Relaxed structures: In0.0625Al0.9375N/AlN on In0.0625Al0.9375N(10−10)

Each layer is strained to the substrate's lattice, and an alloy is one quasirandom cell.

Bulk In0.0625Al0.9375N, strained in its (10-10) plane (In0.0625Al0.9375N), relaxed in r2SCAN+rVV10:
{"group": "P3m1", "cell": {"a": 6.258, "c": 10.034}, "sites": [["Al", "1a", 0, 0, 0.6227], ["Al", "1c", "2/3", "1/3", 0.3722], ["Al", "1c", "2/3", "1/3", 0.8732], ["Al", "3d", 0.0023, 0.5012, 0.1222], ["Al", "3d", 0.1684, 0.3368, 0.8689], ["Al", "3d", 0.1687, 0.3375, 0.3789], ["Al", "3d", 0.5009, 0.0018, 0.6239], ["In", "1a", 0, 0, 0.1258], ["N", "1a", 0, 0, 0.3367], ["N", "1a", 0, 0, 0.814], ["N", "1c", "2/3", "1/3", 0.0648], ["N", "1c", "2/3", "1/3", 0.5619], ["N", "3d", 0.0013, 0.5006, 0.3138], ["N", "3d", 0.168, 0.3361, 0.5673], ["N", "3d", 0.1798, 0.3596, 0.0561], ["N", "3d", 0.5014, 0.0028, 0.8118]]}

A superlattice of the two layers (62 Al, 2 In and 64 N atoms), relaxed in r2SCAN:
128
Lattice="10.034 0 0 0 6.258 0 0 0 21.5288" pbc="T T T"
N 0.566 1.704 0.809
N 0.566 4.554 0.809
Al 3.805 1.584 0.908
N 5.698 1.579 0.913
Al 8.723 1.587 0.9
Al 3.805 4.674 0.908
N 5.698 4.68 0.913
Al 8.723 4.671 0.9
In 1.255 0 1.782
N 3.375 0 1.817
Al 6.256 0 1.816
N 8.179 0 1.81
Al 1.233 3.129 1.792
N 3.154 3.129 1.812
Al 6.265 3.129 1.831
N 8.15 3.129 1.833
Al 3.802 0 3.642
N 5.696 0 3.635
Al 8.728 0 3.637
N 0.655 3.129 3.613
Al 3.74 3.129 3.622
N 5.645 3.129 3.624
Al 8.768 3.129 3.62
N 0.574 0 3.749
Al 1.232 1.556 4.527
N 3.154 1.559 4.524
Al 6.266 1.572 4.518
N 8.152 1.577 4.515
Al 1.232 4.702 4.527
N 3.154 4.699 4.524
Al 6.266 4.686 4.518
N 8.152 4.681 4.515
N 0.572 1.449 6.263
Al 3.803 1.548 6.314
Al 8.727 1.549 6.318
N 5.696 1.554 6.32
Al 3.803 4.71 6.314
N 5.696 4.704 6.32
Al 8.727 4.709 6.318
N 0.571 4.809 6.263
Al 1.232 0 7.217
N 3.153 0 7.214
Al 6.265 0 7.232
N 8.15 0 7.24
N 3.373 3.129 7.228
Al 6.256 3.129 7.229
N 8.18 3.129 7.237
In 1.254 3.129 7.276
N 0.649 0 9.035
Al 3.74 0 9.02
N 5.645 0 9.024
Al 8.764 0 9.029
N 5.701 3.129 9.048
Al 3.807 3.129 9.052
Al 8.719 3.129 9.068
N 0.563 3.129 9.251
N 8.154 1.547 9.933
N 3.148 1.568 9.917
Al 6.259 1.552 9.93
N 3.148 4.69 9.917
Al 6.259 4.706 9.93
N 8.154 4.711 9.933
Al 1.234 1.548 9.978
Al 1.234 4.71 9.978
Al 3.745 1.563 11.717
N 5.651 1.562 11.721
Al 8.762 1.559 11.725
Al 3.745 4.695 11.717
N 5.651 4.696 11.721
Al 8.762 4.699 11.725
N 0.636 1.549 11.76
N 0.636 4.709 11.76
Al 1.24 0 12.639
N 3.147 0 12.606
Al 6.251 0 12.61
N 8.157 0 12.612
Al 1.234 3.129 12.617
N 3.144 3.129 12.601
Al 6.253 3.129 12.604
N 8.162 3.129 12.602
N 0.635 0 14.417
Al 3.748 0 14.399
N 5.654 0 14.403
Al 8.761 0 14.401
N 0.636 3.129 14.408
Al 3.746 3.129 14.396
N 5.654 3.129 14.399
Al 8.761 3.129 14.397
Al 1.238 1.564 15.286
N 3.147 1.564 15.282
Al 6.253 1.565 15.286
N 8.16 1.565 15.281
Al 1.238 4.694 15.286
N 3.147 4.694 15.282
Al 6.253 4.693 15.286
N 8.16 4.693 15.281
N 0.636 1.561 17.071
Al 3.747 1.563 17.075
N 5.654 1.563 17.079
Al 8.761 1.564 17.072
N 0.636 4.697 17.071
Al 3.747 4.695 17.075
N 5.654 4.695 17.079
Al 8.761 4.694 17.072
Al 1.24 3.129 17.934
Al 1.236 0 17.958
N 3.146 0 17.965
Al 6.253 0 17.967
N 8.163 0 17.959
N 3.148 3.129 17.957
Al 6.252 3.129 17.962
N 8.157 3.129 17.951
N 0.636 3.129 19.699
Al 8.764 3.129 19.74
N 0.642 0 19.752
Al 3.743 0 19.762
N 5.65 0 19.762
Al 8.763 0 19.753
Al 3.745 3.129 19.753
N 5.649 3.129 19.755
Al 1.233 1.59 20.604
Al 6.258 1.568 20.638
N 8.154 1.567 20.626
Al 1.233 4.668 20.604
Al 6.258 4.69 20.638
N 8.154 4.691 20.626
N 3.149 1.567 20.655
N 3.149 4.691 20.655
